Relaxed structures from a DFT study of a free-standing (011) film of 8 cation layers cut from polar orthorhombic (Pca21) Hf0.5Zr0.5O2; polar axis c, Hf and Zr in alternate planes, with 1 × (O replaced by NH) on each face per 37 Å² cell, faces named by its polarization as cut

They can include metastable forms, forms that only their symmetry keeps from distorting, and reference structures, such as a clean host or a free molecule. Many lattices were held, and may come from another functional. Learned potentials proposed many of the starting structures, and made any amorphous part.

A film (2 H, 8 Hf, 2 N, 30 O and 8 Zr atoms), relaxed in r2SCAN+rVV10:
50
Lattice="5.2481 0 0 0.0182 7.1418 0 0 0 28.4" pbc="T T F"
H 4.049 1.517 7.006
N 4.688 1.519 7.798
O 1.949 5.136 7.915
O 1.947 1.536 8.008
O 4.754 5.145 8.05
Zr 0.818 3.339 8.303
Hf 0.818 6.903 8.324
Hf 3.378 1.543 9.523
Zr 3.362 5.128 9.502
O 2.266 3.339 9.755
O 2.27 6.906 9.766
O 4.821 3.239 9.88
O 4.827 6.996 9.894
O 3.851 5.109 11.593
O 3.754 1.549 11.66
O 1.058 1.533 11.815
O 1.167 5.15 11.756
Hf 0.104 3.369 11.919
Zr 0.093 6.883 11.939
Zr 2.568 1.576 13.331
Hf 2.675 5.098 13.332
O 1.583 3.379 13.43
O 4.172 3.427 13.521
O 4.091 6.808 13.567
O 1.521 6.878 13.629
O 3.483 1.633 15.216
O 0.867 1.696 15.298
O 3.123 4.789 15.37
Hf 5.048 7.126 15.382
Zr 4.876 3.402 15.586
O 0.488 5.227 15.56
Hf 2.33 1.653 16.95
O 3.677 6.966 16.9
Zr 2.13 5.28 17.104
O 1.034 7.133 17.19
O 3.95 2.947 17.339
O 1.241 3.363 17.279
N 3.348 5.158 18.774
Zr 4.638 6.917 18.79
O 2.872 1.143 18.927
O 0.739 5.323 19.015
Hf 4.788 3.569 19.229
O 0.251 1.583 19.377
Hf 2.267 5.162 20.496
Zr 1.915 1.683 20.562
O 3.421 3.306 20.705
O 0.957 3.567 20.815
O 4.081 6.48 20.852
O 1.529 6.971 21.248
H 4.886 6.573 21.394

A film (2 H, 8 Hf, 2 N, 30 O and 8 Zr atoms), relaxed in r2SCAN+rVV10:
50
Lattice="5.2481 0 0 0.0182 7.1418 0 0 0 28.9" pbc="T T F"
H 4.479 1.538 7.003
N 5.106 1.539 7.805
O 2.37 5.161 7.919
O 2.359 1.542 8.007
O 5.176 5.155 8.04
Zr 1.23 3.357 8.317
Hf 1.235 6.916 8.34
Hf 3.791 1.557 9.507
Zr 3.783 5.144 9.487
O 2.704 3.355 9.73
O 2.684 6.919 9.778
O 5.243 3.266 9.898
O 5.231 6.997 9.902
O 4.166 1.586 11.644
O 4.202 5.11 11.616
O 1.483 5.115 11.74
O 1.447 1.577 11.776
Hf 0.415 3.353 11.979
Zr 0.448 6.914 11.978
Zr 2.926 1.571 13.268
Hf 2.961 5.12 13.251
O 1.88 3.368 13.495
O 1.928 6.898 13.474
O 4.415 3.373 13.581
O 4.446 6.888 13.585
O 3.446 1.556 15.341
O 3.421 5.136 15.33
O 0.731 1.544 15.415
O 0.694 5.145 15.453
Zr 4.924 3.338 15.664
Hf 4.919 6.927 15.652
Hf 2.192 1.545 16.941
Zr 2.178 5.142 16.941
O 1.17 3.327 17.149
O 1.132 6.936 17.172
O 3.689 3.322 17.313
O 3.671 6.935 17.263
O 2.62 1.516 19.019
O 2.654 5.171 19.018
O 5.201 5.093 19.136
O 5.161 1.597 19.187
Hf 4.077 3.358 19.429
Zr 4.094 6.91 19.407
Zr 1.385 1.586 20.602
Hf 1.398 5.106 20.579
O 2.69 3.362 20.89
O 0.277 6.894 20.902
O 0.234 3.373 21.003
N 2.764 6.889 21.11
H 3.411 6.885 21.897

A film (2 H, 8 Hf, 2 N, 30 O and 8 Zr atoms), relaxed in r2SCAN+rVV10:
50
Lattice="5.2481 0 0 0.0182 7.1418 0 0 0 28.9" pbc="T T F"
H 4.486 5.14 7.008
N 5.133 5.136 7.795
O 2.398 1.51 7.902
O 5.19 1.521 8.014
O 2.373 5.131 8.003
Zr 1.247 3.297 8.303
Hf 1.253 6.918 8.326
Hf 3.804 1.525 9.476
Zr 3.804 5.114 9.498
O 2.72 3.286 9.718
O 2.699 6.932 9.768
O 0.013 3.367 9.886
O 5.245 6.855 9.887
O 4.191 1.563 11.593
O 4.228 5.087 11.643
O 1.519 5.091 11.735
O 1.462 1.554 11.757
Hf 0.44 3.338 11.967
Zr 0.474 6.882 11.964
Zr 2.957 1.547 13.243
Hf 2.981 5.096 13.255
O 1.906 3.339 13.483
O 1.954 6.879 13.461
O 4.441 3.327 13.571
O 4.473 6.888 13.575
O 3.464 1.532 15.328
O 3.45 5.113 15.324
O 0.751 1.521 15.415
O 0.72 5.122 15.438
Hf 4.942 6.906 15.645
Zr 4.946 3.313 15.657
Hf 2.216 1.522 16.932
Zr 2.2 5.119 16.935
O 1.193 3.306 17.142
O 1.156 6.91 17.164
O 3.712 3.296 17.306
O 3.694 6.913 17.256
O 2.639 1.492 19.014
O 2.672 5.147 19.012
O 5.218 5.069 19.132
O 5.179 1.573 19.182
Hf 4.095 3.334 19.425
Zr 4.111 6.887 19.402
Zr 1.402 1.562 20.597
Hf 1.416 5.082 20.574
O 2.707 3.338 20.886
O 0.295 6.87 20.898
O 0.252 3.349 20.999
N 2.783 6.865 21.105
H 3.429 6.862 21.892

A film (2 H, 8 Hf, 2 N, 30 O and 8 Zr atoms), relaxed in r2SCAN+rVV10:
50
Lattice="5.2481 0 0 0.0182 7.1418 0 0 0 28.9" pbc="T T F"
H 3.227 5.161 7.015
N 2.466 5.159 7.694
O 2.46 1.532 7.92
O 5.242 1.539 7.962
O 0.015 5.145 8.069
Zr 1.294 3.312 8.292
Hf 1.304 6.944 8.316
Hf 3.86 1.549 9.461
Zr 3.849 5.134 9.486
O 2.703 3.345 9.713
O 2.688 6.912 9.761
O 5.229 3.295 9.876
O 5.221 6.955 9.877
O 4.147 1.578 11.603
O 4.185 5.103 11.619
O 1.464 5.106 11.729
O 1.425 1.568 11.758
Hf 0.398 3.345 11.96
Zr 0.431 6.905 11.959
Zr 2.913 1.562 13.242
Hf 2.937 5.111 13.242
O 1.862 3.356 13.478
O 1.909 6.892 13.457
O 4.397 3.352 13.563
O 4.427 6.893 13.568
O 3.422 1.547 15.323
O 3.402 5.128 15.315
O 0.708 1.536 15.406
O 0.675 5.137 15.434
Zr 4.903 3.328 15.649
Hf 4.897 6.92 15.637
Hf 2.172 1.537 16.926
Zr 2.156 5.134 16.928
O 1.149 3.32 17.135
O 1.112 6.926 17.157
O 3.651 6.927 17.249
O 3.669 3.313 17.299
O 2.598 1.507 19.007
O 2.631 5.162 19.006
O 5.178 5.085 19.126
O 5.138 1.589 19.175
Hf 4.055 3.349 19.418
Zr 4.071 6.902 19.395
Zr 1.363 1.578 20.59
Hf 1.376 5.098 20.568
O 2.668 3.353 20.879
O 0.255 6.885 20.891
O 0.212 3.364 20.991
N 2.742 6.881 21.098
H 3.389 6.876 21.885
